Relaxed crystal structures

Ni2Al3 (P-3m1), relaxed in PBE:
{"group": "P-3m1", "cell": {"a": 4.046, "c": 4.9}, "sites": [["Ni", "2d", "1/3", "2/3", 0.1465], ["Al", "1a", 0, 0, 0], ["Al", "2d", "1/3", "2/3", 0.6475]]}

LiNiAl2 (Fm-3m), relaxed in PBE:
{"group": "Fm-3m", "cell": {"a": 5.886}, "sites": [["Ni", "4a", 0, 0, 0], ["Li", "4b", 0.5, 0.5, 0.5], ["Al", "8c", 0.25, 0.25, 0.25]]}

ScNi2Al5 (Immm), relaxed in PBE:
{"group": "Immm", "cell": {"a": 7.192, "b": 9.221, "c": 3.818}, "sites": [["Sc", "2a", 0, 0, 0], ["Ni", "4h", 0, 0.2465, 0.5], ["Al", "2b", 0, 0.5, 0.5], ["Al", "8n", 0.1896, 0.3438, 0]]}

ScNiAl (Cmcm), relaxed in PBE:
{"group": "Cmcm", "cell": {"a": 5.22, "b": 8.686, "c": 8.287}, "sites": [["Sc", "8f", 0, 0.322, 0.0547], ["Ni", "4a", 0, 0, 0], ["Ni", "4c", 0, 0.8161, 0.25], ["Al", "8g", 0.2519, 0.567, 0.25]]}

Sc3Ni2Al3 (Cmcm), relaxed in PBE:
{"group": "Cmcm", "cell": {"a": 4.162, "b": 9.766, "c": 13.808}, "sites": [["Sc", "8f", 0, 0.4325, 0.112], ["Sc", "4c", 0, 0.1515, 0.25], ["Ni", "8f", 0, 0.7071, 0.1087], ["Al", "8f", 0, 0.1393, 0.034], ["Al", "4c", 0, 0.8529, 0.25]]}

Ni3Al6Si (R-3m), relaxed in PBE:
{"group": "R-3m", "cell": {"a": 11.764, "c": 7.23}, "sites": [["Ni", "18h", 0.1131, -0.1131, 0.2386], ["Si", "6c", 0, 0, 0.332], ["Al", "18h", -0.1061, 0.1061, 0.1096], ["Al", "18g", 0.2565, 0, 0.5]]}

ScNiAl2 (Pnma), relaxed in PBE:
{"group": "Pnma", "cell": {"a": 7.374, "b": 6.779, "c": 5.149}, "sites": [["Sc", "4c", 0.0333, 0.25, 0.1079], ["Ni", "4c", 0.3951, 0.25, 0.8781], ["Al", "8d", 0.1785, 0.0533, 0.6088]]}

Sc6Ni5Al7 (P-6), relaxed in PBE:
{"group": "P-6", "cell": {"a": 7.067, "c": 6.826}, "sites": [["Sc", "6l", 0.5871, -0.0156, 0.2592], ["Ni", "2g", 0, 0, 0.2638], ["Ni", "1c", "1/3", "2/3", 0], ["Ni", "1d", "1/3", "2/3", 0.5], ["Ni", "1f", "2/3", "1/3", 0.5], ["Al", "1e", "2/3", "1/3", 0], ["Al", "3j", 0.2411, -0.005, 0], ["Al", "3k", 0.266, 0.0104, 0.5]]}

Sc4Ni3Al5 (Pm), relaxed in PBE:
{"group": "Pm", "cell": {"a": 6.551, "b": 4.099, "c": 7.539, "beta": 89.81}, "sites": [["Sc", "1a", 0.02, 0, 0.685], ["Sc", "1b", 0.4568, 0.5, 0.191], ["Sc", "1b", 0.9857, 0.5, 0.3256], ["Sc", "1a", 0.4987, 0, 0.8102], ["Al", "1a", 0.1603, 0, 0.0695], ["Al", "1b", 0.3414, 0.5, 0.5695], ["Al", "1b", 0.8368, 0.5, 0.9272], ["Al", "1a", 0.6435, 0, 0.4547], ["Al", "1a", 0.7533, 0, 0.1239], ["Ni", "1b", 0.7271, 0.5, 0.6181], ["Ni", "1b", 0.2156, 0.5, 0.8873], ["Ni", "1a", 0.2662, 0, 0.3934]]}

ScNiAl (Pnma), relaxed in PBE:
{"group": "Pnma", "cell": {"a": 6.319, "b": 4.137, "c": 7.37}, "sites": [["Sc", "4c", 0.031, 0.25, 0.6776], ["Al", "4c", 0.1452, 0.25, 0.0599], ["Ni", "4c", 0.7621, 0.25, 0.1203]]}

Sc3Ni2Al3 (P-62m), relaxed in PBE:
{"group": "P-62m", "cell": {"a": 6.94, "c": 3.315}, "sites": [["Sc", "3g", 0.582, 0, 0.5], ["Al", "3f", 0.2344, 0, 0], ["Ni", "2c", "1/3", "2/3", 0]]}
